Relaxed structures from a DFT study of these cases:
- rutile TiO2 with 1 Sr for Ti and 2 interstitial H in 8 formula units; lowest arrangement found, stress-free
- anatase TiO2 with 1 Sr for Ti and 2 interstitial H in 8 formula units; lowest arrangement found, stress-free

They can include metastable forms, forms that only their symmetry keeps from distorting, and reference structures, such as a clean host or a free molecule. Many lattices were held, and may come from another functional. Learned potentials proposed many of the starting structures, and made any amorphous part.

A crystal, started in the rutile structure (2 H, 16 O, 1 Sr and 7 Ti atoms), loosely relaxed in PBEsol with the lattice free:
26
Lattice="4.5256 4.5181 0.0014 5.2995 -5.2936 -0.1428 -4.8212 0.2944 -5.9988" pbc="T T T"
Ti 0.058 -0.072 -6.017
O -1.381 -1.252 -5.673
O 1.24 1.323 -5.559
H 3.06 0.008 -4.79
Ti 3.067 -3.033 -4.688
O 3.949 0.424 -4.739
O 0.919 -0.993 -4.472
H 0.612 -1.925 -4.354
Ti 1.944 2.627 -4.394
O 0.663 3.895 -4.44
O -1.008 0.968 -4.346
O 1.639 -3.565 -3.564
O 3.67 -1.774 -3.437
Ti 4.934 -0.417 -3.128
Ti 0.013 0.072 -2.874
O 1.411 1.403 -2.902
O 3.15 3.126 -2.929
O 4.465 -4.443 -1.587
O 3.928 0.621 -1.622
Sr 2.654 -2.813 -1.532
O 5.713 -1.043 -1.508
O 0.907 -0.919 -1.53
Ti 2.673 1.922 -1.536
Ti 0.126 -0.045 -0.115
O 1.516 1.292 -0.096
O 3.255 3.014 -0.061

A crystal, started in the rutile structure (2 H, 16 O, 1 Sr and 7 Ti atoms), loosely relaxed in PBEsol with the lattice free:
26
Lattice="4.5267 4.5583 -0.0186 5.3291 -5.354 -0.1138 -4.8416 0.3362 -5.9681" pbc="T T T"
O 1.806 -3.572 -5.998
O 3.617 -1.898 -6.019
Ti -0.231 4.805 -5.875
Ti 3.093 -3.132 -4.683
O -1.042 0.91 -4.685
O 0.882 -0.598 -4.462
O 4.162 0.324 -4.537
Sr 2.333 1.866 -4.458
O 0.602 3.931 -4.511
O 1.957 -3.734 -3.186
Ti 5.065 -0.493 -3.218
O 3.772 -2.069 -3.148
Ti 0.021 -0.092 -2.864
O 3.059 3.294 -2.687
O 1.057 1.497 -2.539
H 2.927 -0.056 -1.768
Ti 3.079 -3.083 -1.725
O 3.834 0.325 -1.744
O 5.96 -1.289 -1.459
O 0.871 -0.886 -1.455
O 4.193 -4.409 -1.435
Ti 1.85 2.718 -1.395
H 5.409 1.967 -0.839
O 5.958 1.172 -0.581
O 3.621 -1.862 -0.348
Ti 4.792 -0.51 -0.076

A crystal, started in the rutile structure (SrTi7H2O16), loosely relaxed in PBEsol with the lattice free:
{"group": "C2", "cell": {"a": 13.537, "b": 7.529, "c": 6.405, "beta": 117.78}, "sites": [["H", "4c", 0.2285, 0.1066, 0.8759], ["O", "2a", 0, 0.237, 0], ["O", "2a", 0, 0.5635, 0], ["O", "2b", 0, 0.0105, 0.5], ["O", "2b", 0, 0.6831, 0.5], ["O", "4c", 0.1175, 0.8653, 0.3117], ["O", "4c", 0.1183, 0.8676, 0.9293], ["O", "4c", 0.1572, 0.4, 0.4403], ["O", "4c", 0.1586, 0.3921, 0.8619], ["O", "4c", 0.2342, 0.0526, 0.7423], ["O", "4c", 0.2436, 0.1872, 0.2371], ["Sr", "2b", 0, 0.3215, 0.5], ["Ti", "2a", 0, 0.8038, 0], ["Ti", "4c", 0.1151, 0.8486, 0.6153], ["Ti", "4c", 0.1277, 0.3803, 0.1236], ["Ti", "4c", 0.2395, 0.9442, 0.2503]]}

A crystal, started in the rutile structure (SrTi7H2O16), relaxed in PBEsol with the lattice free:
{"group": "Cm", "cell": {"a": 9.733, "b": 11.928, "c": 6.39, "beta": 128.61}, "sites": [["H", "4b", 0.1109, 0.2286, 0.0986], ["O", "2a", 0.0083, 0, 0.1264], ["O", "2a", 0.0639, 0.5, 0.2017], ["O", "2a", 0.1836, 0.5, 0.8141], ["O", "2a", 0.2421, 0, 0.8477], ["O", "4b", 0.0505, 0.2332, 0.1769], ["O", "4b", 0.1898, 0.2426, 0.8207], ["O", "4b", 0.3633, 0.382, 0.2992], ["O", "4b", 0.3695, 0.3813, 0.6869], ["O", "4b", 0.3878, 0.1561, 0.3087], ["O", "4b", 0.408, 0.159, 0.7459], ["Sr", "2a", 0.3133, 0, 0.4655], ["Ti", "2a", 0.3019, 0.5, 0.4364], ["Ti", "4b", 0.3472, 0.3848, 0.9782], ["Ti", "4b", 0.383, 0.1278, 0.0122], ["Ti", "4b", 0.4491, 0.2605, 0.5721]]}

A crystal, started in the rutile structure (SrTi7H2O16), relaxed in r2SCAN+rVV10 with the lattice free:
{"group": "Cm", "cell": {"a": 9.611, "b": 12.029, "c": 6.407, "beta": 129.11}, "sites": [["H", "4b", 0.111, 0.2291, 0.0911], ["O", "2a", 0.0112, 0, 0.1275], ["O", "2a", 0.0648, 0.5, 0.1971], ["O", "2a", 0.1817, 0.5, 0.8179], ["O", "2a", 0.2357, 0, 0.8577], ["O", "4b", 0.0565, 0.2337, 0.1766], ["O", "4b", 0.1876, 0.2435, 0.8256], ["O", "4b", 0.3655, 0.3814, 0.6853], ["O", "4b", 0.3678, 0.3819, 0.3038], ["O", "4b", 0.3942, 0.1572, 0.313], ["O", "4b", 0.3999, 0.1577, 0.7397], ["Sr", "2a", 0.3222, 0, 0.4642], ["Ti", "2a", 0.3068, 0.5, 0.4402], ["Ti", "4b", 0.3487, 0.385, 0.9803], ["Ti", "4b", 0.3807, 0.1276, 0.0096], ["Ti", "4b", 0.4423, 0.2599, 0.5679]]}

A crystal, started in the rutile structure (SrTi7H2O16), relaxed in LDA with the lattice free:
{"group": "Cm", "cell": {"a": 9.186, "b": 12.036, "c": 6.393, "beta": 130.22}, "sites": [["H", "4b", 0.1128, 0.2397, 0.0553], ["O", "2a", 0.0279, 0, 0.1406], ["O", "2a", 0.0646, 0.5, 0.1879], ["O", "2a", 0.187, 0.5, 0.844], ["O", "2a", 0.217, 0, 0.8783], ["O", "4b", 0.0751, 0.2415, 0.1709], ["O", "4b", 0.1792, 0.2476, 0.8437], ["O", "4b", 0.3561, 0.3819, 0.6857], ["O", "4b", 0.3673, 0.1538, 0.7116], ["O", "4b", 0.3848, 0.383, 0.3233], ["O", "4b", 0.4097, 0.1615, 0.3223], ["Sr", "2a", 0.3514, 0, 0.4654], ["Ti", "2a", 0.3207, 0.5, 0.4571], ["Ti", "4b", 0.3596, 0.3842, 0.9969], ["Ti", "4b", 0.3708, 0.1268, 0.0007], ["Ti", "4b", 0.4158, 0.2581, 0.5484]]}
